Relaxed structures: Sn3Tc on amorphous ZrO2

The learned potential PET-MAD made the oxide and the electrode by melting and quenching. DFT then relaxed the atoms toward forces of 0.1 eV/Å.

A periodic stack of oxide and electrode (O84Sn38Tc13Zr42), relaxed in r2SCAN:
177
Lattice="10.5 0 0 0 10.5 0 0 0 27.5037" pbc="T T T"
O 7.028 5.4 0.034
Zr 3.73 2.581 0.089
Zr 1.407 5.925 0.229
Zr 9.704 9.373 0.555
O 8.378 7.689 0.701
Zr 10.339 2.364 0.789
Zr 7.088 1.072 1.006
O 0.769 4.223 1.084
O 0.547 7.735 1.09
O 0.548 0.4 1.213
O 3.815 0.515 1.219
O 5.572 2.756 1.217
O 5.368 8.139 1.216
O 8.303 2.835 1.377
O 8.018 9.896 1.746
Zr 7.024 4.446 1.794
O 5.126 5.602 1.812
O 2.912 2.724 2.038
O 2.375 6.043 2.141
O 2.873 8.788 2.123
Zr 2.193 0.202 2.439
Zr 7.387 8.006 2.367
Zr 4.122 7.208 2.678
O 7.883 5.973 2.832
O 0.22 2.507 2.929
O 6.2 0.935 3.006
Zr 1.613 4.1 3.124
Zr 1.024 7.585 3.079
Zr 4.667 2.446 3.261
O 9.21 8.066 3.424
O 0.276 5.699 3.563
O 0.887 9.596 3.635
O 6.254 3.835 3.653
O 5.762 7.796 3.818
O 8.836 0.704 4.036
O 3.214 0.946 4.054
O 3.488 4.051 4.155
O 2.768 7.335 4.323
Zr 9.078 6.208 4.599
Zr 6.901 0.661 4.929
Zr 9.846 2.349 4.878
O 8.837 4.243 4.979
Zr 9.845 9.668 5.032
O 1.15 3.498 5.116
O 5.292 2.084 5.248
O 0.19 7.627 5.478
O 7.815 9.262 5.487
Zr 6.726 3.961 5.583
O 7.222 6.174 5.605
O 0.037 0.792 5.928
O 7.81 2.206 5.902
Zr 6.105 7.97 5.858
O 5.384 9.99 5.888
Zr 3.597 0.511 5.999
Zr 2.963 3.884 6.128
Zr 2.275 7.513 6.226
O 2.473 9.48 6.524
O 4.372 7.377 6.648
O 5.031 4.497 6.681
O 3.061 2.112 7.001
O 2.349 5.603 6.955
Sn 4.686 5.822 8.323
Sn 7.151 7.498 8.708
Sn 7.879 10.452 9.054
Sn 8.995 4.944 9.179
Sn 10.351 8.185 9.614
Sn 6.361 3.299 9.922
Sn 2.846 4.503 10.453
Sn 9.384 1.994 10.578
Sn 2.327 9.521 10.605
Sn 5.369 9.134 10.768
Sn 6.792 5.97 11.15
Tc 6.753 1.034 11.377
Sn 3.928 1.78 11.377
Sn 0.136 5.702 11.514
Sn 8.302 8.936 11.747
Tc 8.474 4.08 11.941
Sn 0.512 0.566 12.503
Tc 0.561 8.296 12.526
Sn 4.183 5.319 12.91
Tc 5.961 7.547 13.095
Tc 8.415 1.129 13.211
Sn 6.347 3.035 13.318
Sn 3.208 8.106 13.297
Sn 6.254 10.088 13.742
Sn 2.364 2.396 13.852
Sn 7.82 5.946 14.149
Tc 9.477 9.334 14.143
Sn 9.752 3.551 14.191
Sn 0.618 6.727 14.675
Tc 1.518 9.57 14.951
Tc 0.128 1.162 15.294
Tc 3.112 5.772 15.335
Sn 4.148 0.015 15.47
Tc 1.46 4.194 15.705
Sn 5.358 7.489 15.787
Sn 8.001 0.953 15.969
Sn 4.428 3.49 16.122
Tc 9.287 5.405 16.291
Tc 2.612 8.211 16.399
Tc 2.405 1.613 16.465
Sn 9.173 8.2 16.639
Sn 7.206 3.696 17
Sn 10.232 2.955 17.51
Sn 0.707 10.066 17.699
Sn 0.996 6.283 17.785
Sn 6.647 9.648 17.873
Sn 4.03 6.041 18.05
Sn 7.196 6.495 18.076
Sn 3.556 10.156 18.42
Sn 2.46 3.409 18.482
Sn 8.92 0.848 19.107
O 7.047 3.174 20.479
O 5.191 5.434 20.795
O 5.911 0.246 21.023
O 8.973 5.315 20.961
Zr 7.11 6.322 21.243
O 1.618 7.167 21.2
O 8.681 1.215 21.307
O 3.835 2.201 21.33
O 7.524 8.242 21.305
Zr 0.492 5.478 21.432
O 0.242 3.326 21.49
Zr 5.421 3.466 21.545
Zr 8.627 3.271 21.734
O 2.432 4.719 21.737
O 1.885 0.535 21.823
Zr 1.321 9.086 21.877
Zr 4.19 0.129 21.992
Zr 3.719 6.425 21.953
O 3.482 8.732 21.982
Zr 7.518 10.143 21.984
Zr 2.027 2.645 22.203
O 9.833 9.266 22.212
O 7.108 4.596 22.609
O 5.641 6.986 22.673
O 4.511 4.426 23.209
O 6.058 2.291 23.257
O 0.055 5.709 23.302
O 5.821 9.937 23.482
O 3.566 0.928 23.838
O 9.122 3.109 23.808
O 3.281 6.63 23.905
O 1.218 8.732 23.898
O 8.21 0.189 24.018
O 1.882 3.152 24.192
Zr 9.644 9.243 24.235
Zr 5.882 8.018 24.338
O 7.966 7.95 24.381
Zr 6.434 4.082 24.505
O 0.131 0.523 24.905
Zr 5.47 1.109 24.933
Zr 3.33 4.624 24.875
Zr 10.141 4.705 25.006
O 8.135 5.224 25.078
Zr 8.931 1.704 25.274
O 5.263 5.588 25.336
Zr 2.457 7.884 25.296
O 4.254 8.856 25.292
Zr 2.077 0.921 25.378
O 4.604 3.056 25.505
O 1.671 5.793 25.628
O 7.028 2.358 25.671
O 9.689 8.609 26.214
O 3.959 0.882 26.327
O 9.992 3.106 26.33
Zr 8.236 6.905 26.328
O 6.276 7.641 26.339
O 2.134 9.636 26.423
O 10.012 5.894 26.708
O 6.101 0.081 27.046
O 1.816 2.115 26.985
O 3.44 4.649 27.146
O 3.267 7.326 27.198
O 8.937 0.821 27.291
Zr 5.111 6.201 27.323
Zr 4.209 9.492 27.428

A periodic stack of oxide and electrode (O84Sn38Tc13Zr42), relaxed in r2SCAN:
177
Lattice="10.5 0 0 0 10.5 0 0 0 27.6591" pbc="T T T"
O 3.194 8.563 0.025
O 5.972 10.008 0.063
Zr 2.122 2.938 0.283
Zr 6.934 5.604 0.306
O 3.164 1.113 0.593
Zr 9.532 3.226 0.573
Zr 7.419 0.843 0.695
O 0.734 4.583 0.858
O 2.971 6.295 1.252
O 0.229 7.134 1.42
O 8.748 5.03 1.537
Zr 9.198 8.64 1.479
O 0.389 2.088 1.628
O 7.971 2.623 1.754
Zr 2.128 8.348 1.759
O 3.473 3.242 1.985
O 5.968 4.984 2.009
O 0.495 9.597 2.119
O 5.896 1.07 2.184
O 8.497 0.037 2.318
O 3.533 9.681 2.523
Zr 3.933 1.262 2.593
Zr 3.869 5.123 2.704
O 8.068 7.629 2.689
Zr 0.134 5.537 2.775
Zr 0.055 0.811 3.188
Zr 7.508 4.161 3.152
O 1.853 4.828 3.649
O 2.397 7.646 3.613
O 2.027 1.32 3.659
O 4.769 6.686 3.727
O 6.106 9.374 3.76
Zr 7.109 0.704 3.977
O 6.384 2.816 4.049
O 9.416 4.455 3.999
O 9.007 1.725 4.209
O 10.425 6.865 4.341
Zr 4.264 8.688 4.256
O 4.404 0.846 4.631
O 4.199 4.167 4.61
Zr 7.314 7.888 4.56
O 7.199 5.672 4.719
O 8.317 9.648 4.902
O 0.421 10.364 5.128
Zr 1.613 7.253 5.528
Zr 2.341 0.733 5.586
Zr 2.141 4.04 5.563
Zr 5.15 5.802 5.692
O 2.91 9.216 5.656
O 0.77 2.503 5.818
Zr 5.321 2.591 5.833
Zr 9.231 5.556 5.797
O 5.599 7.785 5.803
O 7.015 1.407 5.977
O 3.147 6.017 6.123
Zr 9.224 2.091 6.211
O 0.727 5.348 6.262
O 8.534 7.438 6.253
O 3.278 2.447 6.381
Zr 9.616 9.341 6.42
O 8.776 3.908 6.796
O 5.695 4.248 6.812
O 0.65 8.175 6.955
O 9.356 0.516 7.427
Sn 1.856 0.283 8.842
Sn 5.078 0.95 9.419
Sn 3.076 6.213 9.426
Sn 8.482 7.919 9.57
Sn 0.995 8.128 9.674
Sn 6.487 5.725 9.959
Sn 5.348 8.585 10.033
Sn 10.176 1.692 10.481
Sn 1.643 3.977 10.732
Sn 7.16 2.72 10.761
Sn 7.891 10.07 11.431
Sn 2.828 0.542 11.576
Sn 4.175 3.143 11.954
Sn 8.809 6.178 12.135
Sn 3.903 6.316 12.232
Tc 5.695 0.748 12.444
Tc 6.473 7.662 12.404
Sn 0.859 7.867 12.582
Tc 6.253 4.925 12.671
Sn 0.083 0.156 13.069
Sn 4.192 9.076 13.313
Sn 9.27 2.975 13.359
Tc 6.372 2.697 13.661
Sn 1.657 4.606 13.706
Tc 8.041 0.49 14.187
Sn 8.236 8.279 14.346
Tc 4.313 4.507 14.497
Tc 2.593 7.123 14.481
Tc 5.581 6.964 14.607
Sn 5.479 0.4 15.27
Tc 0.215 1.572 15.436
Sn 1.813 9.738 15.449
Sn 2.743 2.447 15.521
Sn 6.922 4.876 15.57
Sn 0.095 6.793 15.682
Tc 7.739 2.246 15.836
Tc 4.235 8.798 16.327
Tc 5.235 2.845 16.425
Sn 9.771 3.996 16.578
Sn 3.618 5.945 16.645
Sn 9.138 10.412 16.71
Sn 6.695 7.663 17.148
Sn 9.516 7.916 18.093
Sn 6.59 0.925 18.189
Sn 0.834 1.786 18.162
Sn 2.195 9.516 18.276
Tc 4.814 9.272 18.5
Sn 3.766 1.78 18.772
Sn 6.083 4.061 18.895
Sn 8.718 2.71 19.185
Sn 4.54 6.621 19.219
O 8.012 8.534 20.513
O 4.508 9.517 20.607
O 0.979 4.955 20.726
O 5.732 3.473 21.096
O 1.52 8.092 21.102
Zr 9.845 8.322 21.238
O 8.828 3.276 21.344
Zr 2.381 6.198 21.402
Zr 6.309 8.923 21.427
O 9.955 10.251 21.666
O 9.251 6.319 21.914
Zr 4.031 2.737 22.009
Zr 2.989 9.395 22.012
Zr 10.186 4.545 22.153
O 2.778 1.029 22.255
O 3.216 4.558 22.369
O 3.637 7.42 22.512
O 7.212 10.389 22.455
Zr 7.111 3.174 22.661
O 6.475 7.348 22.66
O 5.484 1.815 23.012
O 4.803 9.505 23.145
O 1.29 6.11 23.279
O 9.495 8.383 23.379
Zr 9.05 10.424 23.427
O 1.628 9.56 23.617
O 8.645 4.443 23.739
O 0.655 3.441 23.767
Zr 8.28 6.566 23.798
O 6.051 4.211 23.937
O 7.97 1.837 24.025
Zr 1.838 1.183 24.128
Zr 4.918 7.503 24.147
O 3.275 2.839 24.233
Zr 6.029 0.272 24.268
Zr 2.306 4.673 24.388
O 10.352 1.041 24.517
Zr 1.033 7.847 24.754
O 4.168 5.608 25.019
O 7.692 9.784 25.002
O 9.762 6.594 25.108
O 6.828 7.039 25.133
Zr 9.453 2.876 25.188
O 3.048 7.794 25.223
Zr 5.071 3.484 25.531
O 5.242 9.132 25.51
O 2.791 0.45 25.603
O 5.366 1.45 25.842
O 1.592 5.795 26.023
O 0.676 2.704 26.544
O 9.222 4.494 26.572
O 0.538 8.144 26.625
Zr 7.032 8.599 26.557
O 3.406 3.987 26.792
O 8.553 1.944 26.919
O 6.376 4.115 26.873
Zr 3.492 6.563 26.884
Zr 4.038 10.271 26.953
Zr 10.318 6.209 27.09
O 5.499 6.909 27.397
O 8.341 7.163 27.569
O 8.463 9.709 27.598

A periodic stack of oxide and electrode (O84Sn38Tc13Zr42), relaxed in r2SCAN:
177
Lattice="10.5 0 0 0 10.5 0 0 0 27.6342" pbc="T T T"
O 3.148 2.194 0.096
Zr 7.797 9.494 0.165
O 9.568 3.332 0.317
Zr 4.271 4.057 0.277
O 5.888 5.366 0.297
Zr 7.771 2.217 0.442
O 1.887 8.113 0.404
O 5.68 2.429 0.742
O 1.022 0.767 0.785
O 2.955 5.473 0.82
O 9.923 8.915 0.768
O 8.82 0.623 1.137
O 8.26 5.773 1.234
O 3.571 10.321 1.219
O 6.317 10.498 1.395
O 0.41 5.792 1.496
O 1.336 3.304 1.68
Zr 6.328 6.707 1.81
O 4.86 8.108 1.915
O 7.651 8.276 2.001
Zr 2.628 1.611 2.139
Zr 9.579 7.262 2.103
Zr 2.844 8.602 2.105
O 7.704 3.187 2.331
O 4.002 3.595 2.374
Zr 9.704 4.037 2.367
Zr 10.154 0.072 2.601
Zr 2.314 4.852 2.885
O 1.773 10.382 3.01
O 4.376 1.05 3.247
O 10.106 2.03 3.198
Zr 5.87 2.564 3.152
O 2.493 6.894 3.181
Zr 5.578 9.817 3.194
O 0.066 8.484 3.364
O 9.073 5.758 3.508
O 6.165 6.224 3.667
O 6.757 0.919 3.945
O 0.56 4.388 3.972
O 3.779 9.059 4.074
O 2.328 2.305 4.174
O 9.106 10.202 4.326
O 3.089 5.021 4.799
O 5.632 3.4 4.888
O 6.423 9.037 4.906
Zr 2.702 0.172 5.02
Zr 0.405 2.538 5.159
Zr 2.876 7.158 5.194
Zr 9.602 5.613 5.432
O 0.737 0.558 5.513
Zr 6.535 7.014 5.462
O 8.719 7.514 5.509
Zr 10.385 8.83 5.515
O 0.768 6.767 5.613
Zr 7.652 0.028 5.652
O 9.303 3.59 5.806
Zr 3.554 3.303 5.946
O 1.988 8.91 5.914
O 4.639 7.007 6.068
O 3.824 1.28 6.16
O 7.494 5.406 6.262
O 7.29 1.664 6.66
O 1.632 3.294 6.672
Zr 6.739 3.56 6.667
O 9.136 9.756 6.91
O 4.895 3.788 7.324
Sn 5.735 8.724 8.53
Sn 0.555 3.708 8.751
Sn 0.18 6.772 8.863
Sn 9.051 9.457 9.02
Sn 3.719 1.01 9.079
Sn 6.864 0.881 9.576
Sn 7.567 6.758 9.668
Sn 2.374 8.721 9.66
Sn 7.393 3.794 9.892
Sn 3.145 3.987 10.079
Sn 4.285 6.635 10.197
Sn 0.469 0.757 10.256
Sn 0.656 5.933 11.611
Sn 6.599 9.329 11.577
Sn 3.736 0.244 11.834
Sn 9.46 3.176 11.962
Sn 5.31 3.282 11.995
Sn 8.363 6.86 12.598
Tc 3.278 7.979 12.593
Sn 0.847 9.339 12.563
Tc 3.194 5.41 12.651
Sn 2.016 2.778 13.114
Sn 5.631 6.502 13.446
Tc 4.964 9.25 13.816
Sn 8.146 9.771 13.996
Tc 4.669 1.479 14.069
Sn 7.428 2.209 14.052
Tc 1.333 6.904 14.124
Tc 4.509 4.156 14.497
Tc 2.627 0.043 14.566
Sn 9.749 4.877 14.615
Sn 0.066 1.176 14.899
Tc 2.079 4.747 15.019
Tc 8.908 7.398 15.292
Tc 0.194 8.927 15.254
Tc 6.505 8.142 15.646
Sn 3.278 8.007 15.682
Tc 3.001 2.236 15.808
Tc 5.711 2.878 16.193
Sn 6.754 5.376 16.198
Sn 5.601 0.087 16.337
Sn 0.506 3.333 16.986
Sn 0.568 6.527 16.985
Sn 8.73 9.747 17.151
Sn 8.108 2.215 17.259
Sn 3.808 4.878 17.285
Sn 1.883 10.216 17.294
Sn 8.137 7.1 18.144
Sn 5.026 7.903 18.052
Sn 4.115 1.671 18.254
Sn 2.172 3.608 19.408
O 2.114 6.25 20.509
O 3.047 9.567 20.922
O 7.418 3.511 20.991
O 4.494 4.369 20.965
O 5.349 1.103 21.066
O 10.417 8.258 21.127
O 7.068 9.271 21.224
Zr 5.033 9.656 21.333
O 1.081 1.288 21.558
Zr 5.595 2.924 21.724
O 10.219 4.682 21.658
Zr 3.706 6.054 21.679
Zr 1.29 9.821 21.689
Zr 0.724 6.481 21.907
O 5.049 7.528 21.972
Zr 8.535 8.412 22.093
O 7.589 6.388 22.186
Zr 0.891 3.065 22.391
Zr 8.312 4.456 22.362
O 2.047 4.848 22.837
O 2.243 7.484 22.891
O 9.632 10.042 22.972
O 4.649 10.156 23.349
O 9.591 2.685 23.357
O 9.833 7.065 23.426
O 4.501 2.505 23.506
O 6.743 3.738 23.461
O 4.516 5.477 23.588
O 1.952 10.001 23.567
Zr 6.115 6.711 23.689
O 7.473 8.5 24.009
O 7.259 0.98 24.145
O 1.99 2.573 24.115
Zr 3.213 0.932 24.274
Zr 9.262 0.862 24.347
Zr 3.04 4.434 24.641
O 4.873 8.005 24.739
Zr 2.762 8.225 24.701
O 7.605 5.995 24.946
Zr 6.051 9.769 24.868
Zr 6.136 2.623 25.007
Zr 9.228 7.606 25.265
O 2.733 6.325 25.538
O 4.862 1.007 25.563
O 0.82 8.049 25.704
O 0.233 1.223 25.924
O 4.585 3.798 25.874
O 9.237 9.651 25.906
O 2.693 10.023 25.924
O 7.424 3.493 26.355
O 1.72 4.192 26.365
O 9.911 5.983 26.455
O 7.213 0.857 26.689
O 5.793 9.339 26.808
Zr 7.922 5.418 26.903
O 7.836 7.597 26.93
Zr 0.708 9.806 26.9
Zr 1.391 6.252 27.169
Zr 0.926 2.607 27.33
Zr 4.907 0.551 27.613

A periodic stack of oxide and electrode (O84Sn38Tc13Zr42), relaxed in r2SCAN:
177
Lattice="10.5 0 0 0 10.5 0 0 0 27.4526" pbc="T T T"
Zr 0.577 6.779 0.114
O 6.265 3.436 0.219
Zr 7.472 8.291 0.211
Zr 3.832 9.125 0.212
Zr 7.898 4.904 0.314
O 8.313 10.144 0.313
O 8.838 2.704 0.353
Zr 6.996 1.423 0.474
Zr 4.399 5.45 0.597
O 2.4 5.681 0.77
O 0.138 0.93 1.128
O 8.546 6.862 1.26
O 0.804 3.407 1.401
O 4.165 7.466 1.39
O 0.183 8.7 1.483
O 2.852 10.097 1.612
O 5.462 1.032 1.894
O 3.708 3.798 1.873
O 0.454 6.171 2.138
O 6.414 8.684 2.058
O 8.275 4.239 2.248
O 5.813 5.655 2.22
O 7.879 1.373 2.396
Zr 9.547 2.549 2.368
Zr 1.822 4.687 2.558
Zr 1.155 10.314 2.62
Zr 4.195 2.106 3.03
Zr 5.169 7.352 3.148
Zr 9.75 7.514 3.147
Zr 6.87 10.326 3.339
O 8.676 9.289 3.477
O 2.431 1.258 3.637
O 10.34 1.146 3.721
Zr 7.004 4.733 3.708
O 0.082 3.757 3.807
O 3.246 6.567 3.834
O 5.504 3.34 4.071
O 0.714 8.943 4.133
O 8.267 6.367 4.17
O 2.752 3.73 4.391
O 5.253 0.804 4.552
O 6.005 8.707 4.559
O 0.319 6.452 4.805
O 5.752 6.044 4.887
Zr 1.103 2.319 5.016
O 7.973 3.606 5.093
O 7.75 0.647 5.151
Zr 2.102 7.41 5.306
Zr 9.553 10.207 5.266
Zr 4.121 4.829 5.48
Zr 9.652 4.917 5.564
Zr 6.344 2.197 5.838
O 3.203 9.009 5.773
Zr 7.384 7.324 6.054
Zr 5.015 9.655 6.133
O 0.453 0.834 6.163
O 8.877 8.587 6.166
O 0.479 3.722 6.37
O 2.93 6.034 6.459
O 5.121 3.607 6.635
O 8.414 5.833 6.836
O 5.992 8.262 7.136
O 5.521 0.825 7.186
Sn 8.521 2.448 8.341
Sn 0.845 7.647 8.75
Sn 0.399 3.978 9.082
Sn 5.374 0.719 9.462
Sn 10.001 10.32 9.462
Sn 2.024 1.536 9.585
Sn 6.786 4.56 9.681
Sn 3.107 9.138 10.073
Sn 7.379 8.939 10.268
Sn 5.162 6.896 10.361
Sn 9.224 6.385 10.473
Sn 4.172 3.35 10.555
Sn 2.282 5.993 10.871
Sn 7.88 1.6 10.979
Tc 0.565 8.416 11.676
Sn 0.02 3.872 11.996
Tc 9.384 10.065 12.315
Sn 1.396 0.934 12.424
Sn 7.167 4.396 12.671
Sn 4.53 9.719 12.665
Tc 2.426 8.079 13.105
Tc 6.997 0.077 13.24
Tc 0.238 6.317 13.175
Tc 9.189 1.918 13.305
Sn 4.837 2.173 13.254
Sn 8.35 7.808 13.334
Sn 5.065 6.666 13.422
Sn 2.415 5.617 14.532
Tc 2.985 0.462 14.64
Sn 0.462 9.152 14.6
Tc 7.243 2.51 14.675
Sn 9.434 4.198 14.876
Tc 7.3 5.922 14.897
Tc 6.194 8.788 14.862
Tc 8.575 0.055 15.2
Sn 0.546 1.559 15.394
Tc 10.179 6.645 15.625
Sn 3.561 8.515 15.746
Sn 5.649 0.725 15.993
Sn 3.316 3.109 16.034
Tc 8.317 8.235 16.151
Sn 6.099 4.073 16.673
Sn 5.828 6.993 17.168
Sn 8.413 2.107 17.272
Sn 2.418 0.154 17.521
Sn 0.44 3.855 17.459
Sn 2.09 6.389 17.467
Sn 0.26 8.59 17.727
Sn 8.505 5.882 17.776
Sn 5.219 9.644 18.382
Sn 8.19 9.833 18.385
O 7.532 1.715 21.039
O 0.778 2.474 21.012
O 5.681 6.754 21.019
O 0.694 9.457 20.953
O 8.035 5.102 21.17
O 3.189 0.724 21.349
O 0.488 6.052 21.338
O 5.898 9.737 21.332
O 5.131 3.755 21.599
O 3.166 7.617 21.58
Zr 7.751 10.294 21.58
Zr 1.033 0.717 21.9
Zr 7.183 3.41 21.869
Zr 0.505 4.199 22
Zr 4.285 5.85 22.047
Zr 7.384 6.682 22.041
Zr 1.133 7.869 21.966
O 8.522 8.399 22.212
Zr 4.118 9.518 22.239
O 2.662 4.311 22.315
Zr 3.749 2.422 22.377
O 9.6 0.634 22.626
O 9.111 3.543 22.985
O 2.247 9.383 23.259
O 5.935 5.801 23.367
O 1.94 1.816 23.456
O 4.499 0.722 23.588
O 6.796 2.675 23.723
O 7.356 10.325 23.673
O 3.469 6.417 23.947
O 0.38 7.926 23.918
O 4.971 8.584 23.927
O 0.695 4.715 23.965
O 8.445 6.462 23.96
Zr 8.633 1.528 24.235
O 4.024 3.202 24.285
Zr 8.94 8.551 24.368
Zr 2.55 4.736 24.778
Zr 9.29 4.81 24.779
Zr 2.43 8.105 24.969
Zr 5.726 10.262 25.107
Zr 2.901 1.391 25.248
Zr 5.56 6.818 25.175
O 9.509 10.326 25.24
O 9.774 2.756 25.35
Zr 5.803 3.21 25.505
O 7.033 8.37 25.474
O 7.496 4.473 25.684
O 3.484 9.912 25.708
O 7.164 1.358 25.835
O 1.64 6.279 25.813
O 4.571 4.934 26.023
O 2.114 3.225 26.129
O 4.735 1.586 26.193
O 1.211 0.821 26.299
O 4.044 7.498 26.286
O 9.48 8.01 26.485
O 9.809 5.172 26.822
O 1.595 8.584 26.839
Zr 0.393 2.554 27.026
Zr 10.335 9.881 27.106
O 6.408 6.421 27.154
O 5.72 9.761 27.169

A periodic stack of oxide and electrode (O84Sn38Tc13Zr42), relaxed in r2SCAN:
177
Lattice="10.5 0 0 0 10.5 0 0 0 27.2292" pbc="T T T"
Zr 2.19 7.731 0.145
Zr 9.763 0.066 0.285
Zr 2.332 2.453 0.257
Zr 7.554 2.733 0.671
Zr 9.944 5.433 0.673
O 0.852 9.257 0.754
O 3.526 3.925 0.948
O 0.814 1.3 1.122
O 3.749 6.434 1.081
O 3.41 9.013 1.074
O 6.073 9.485 1.115
O 0.973 3.855 1.239
O 1.091 6.431 1.249
O 6.362 6.898 1.33
O 3.484 1.132 1.38
O 6.077 1.563 1.734
O 6.114 4.158 1.714
O 8.826 4.063 1.801
O 8.789 9.298 1.782
O 8.754 1.344 1.851
O 9.102 6.571 2.147
Zr 2.052 10.314 2.209
Zr 2.514 5.104 2.316
Zr 4.676 8.021 2.4
Zr 7.256 10.433 2.636
Zr 10.384 2.557 2.7
Zr 7.309 5.708 2.748
Zr 5.489 2.839 3.381
O 3.019 6.921 3.428
Zr 9.538 8.136 3.411
O 1.395 1.371 3.514
O 0.808 9.175 3.541
O 5.848 9.245 3.648
O 3.387 9.514 3.588
O 0.855 4.358 3.687
O 3.926 4.377 3.686
O 5.616 6.66 3.725
O 6.848 1.398 4.09
O 6.83 4.203 4.202
O 8.061 6.948 4.319
O 8.323 9.544 4.362
O 9.599 1.955 4.497
O 4.205 1.763 4.679
O 0.313 7.028 4.805
Zr 2.127 8.128 4.852
Zr 4.398 5.861 5.232
Zr 6.62 8.09 5.203
Zr 0.761 1.059 5.483
Zr 0.636 5.111 5.492
Zr 4.36 10.282 5.467
O 4.296 8.12 5.613
Zr 7.997 0.869 5.759
O 2.186 10.001 5.806
O 2.456 6.05 5.893
O 1.599 2.822 6.1
O 4.932 4.135 6.242
Zr 7.349 4.432 6.23
O 9.293 4.823 6.16
O 6.254 6.35 6.228
O 6.382 9.952 6.167
Zr 3.604 2.693 6.476
O 9.766 0.351 6.559
O 7.389 2.507 6.652
O 4.088 0.951 7.115
Sn 2.026 4.403 9.218
Sn 6.832 4.95 9.158
Sn 4.091 6.52 9.227
Sn 10.303 6.803 9.3
Sn 5.016 9.375 9.298
Sn 9.62 3.681 10.028
Sn 7.729 8.516 9.997
Sn 0.088 0.54 10.075
Sn 4.591 3.436 10.547
Sn 3.176 0.713 10.74
Tc 8.262 5.994 11.121
Sn 2.219 8.354 11.08
Tc 9.974 8.74 11.37
Tc 3.025 5.603 11.708
Sn 5.661 6.713 11.914
Sn 6.006 10.309 12.142
Sn 0.282 6.092 12.234
Sn 1.797 3.23 12.315
Sn 8.812 0.805 12.549
Sn 6.965 3.818 12.558
Tc 9.641 3.487 12.793
Tc 4.485 1.97 12.97
Sn 8.148 7.828 13.172
Sn 0.807 9.721 13.519
Tc 4.157 4.433 13.555
Tc 3.466 10.162 13.622
Sn 3.283 7.362 13.803
Tc 5.672 8.622 14.262
Tc 1.658 5.2 14.48
Sn 0.29 2.051 14.74
Tc 2.994 2.413 14.785
Sn 9.126 4.977 14.875
Sn 5.86 5.921 15.068
Sn 7.777 10.202 15.197
Sn 0.115 7.542 15.287
Tc 4.998 0.259 15.387
Sn 5.896 2.828 15.518
Tc 7.989 7.297 15.797
Tc 3.765 4.496 16.227
Sn 2.597 9.828 16.3
Sn 2.534 6.789 17.027
Sn 1.148 4.082 17.1
Sn 5.689 8.473 17.138
Sn 8.41 2.517 17.161
Sn 0.541 1.049 17.596
Sn 3.69 2.076 17.577
Sn 8.851 9.15 17.793
Sn 8.283 5.411 17.867
Sn 5.402 5.629 18.075
Sn 6.289 0.719 18.155
Sn 0.012 6.907 18.693
O 2.575 0.104 20.528
O 0.013 6.357 20.739
O 3.129 7.123 20.785
O 7.26 0.899 20.916
O 2.05 4.012 21.038
O 0.067 2.273 21.147
O 8.629 3.973 21.203
O 5.075 4.665 21.197
Zr 2.049 1.785 21.364
O 7.111 6.73 21.351
O 5.262 9.492 21.445
Zr 3.251 8.956 21.511
Zr 0.093 4.51 21.686
Zr 8.618 1.952 21.762
Zr 3.352 5.407 21.808
Zr 6.894 4.867 21.923
O 3.895 1.97 22.18
Zr 5.709 0.896 22.31
O 8.662 8.773 22.336
O 1.262 9.006 22.267
Zr 10.27 7.607 22.373
Zr 6.561 8.212 22.501
O 6.866 2.704 22.696
O 1.481 6.123 22.917
O 4.761 7.24 23.107
O 9.331 5.915 23.173
O 1.712 1.301 23.442
O 9.204 1.052 23.516
O 0.404 3.721 23.487
O 3.454 9.492 23.518
O 6.791 10.115 23.488
O 3.205 4.32 23.636
O 6.65 5.074 23.911
O 5.234 1.611 24.234
Zr 1.481 9.823 24.2
Zr 3.4 2.385 24.299
O 10.355 8.473 24.33
Zr 8.643 9.653 24.341
O 8.562 3.503 24.628
O 7.475 7.771 24.561
Zr 1.571 5.123 24.661
Zr 6.507 3.121 24.826
Zr 10.182 2.335 24.905
Zr 8.373 5.703 24.949
Zr 4.172 7.947 24.902
O 0.124 0.301 25.549
O 1.674 3.122 25.62
O 4.694 3.77 25.711
O 2.764 6.424 25.73
O 2.412 8.861 25.691
O 10.36 5.227 25.87
O 5.276 9.32 25.94
O 3.376 1.237 26.09
O 5.48 6.749 26.083
O 8.248 9.681 26.361
O 6.493 1.679 26.471
O 7.122 4.35 26.561
O 9.247 2.112 26.752
O 8.503 6.683 26.788
Zr 6.925 8.078 26.848
Zr 4.998 0.464 27.193
Zr 5.111 5.072 27.218
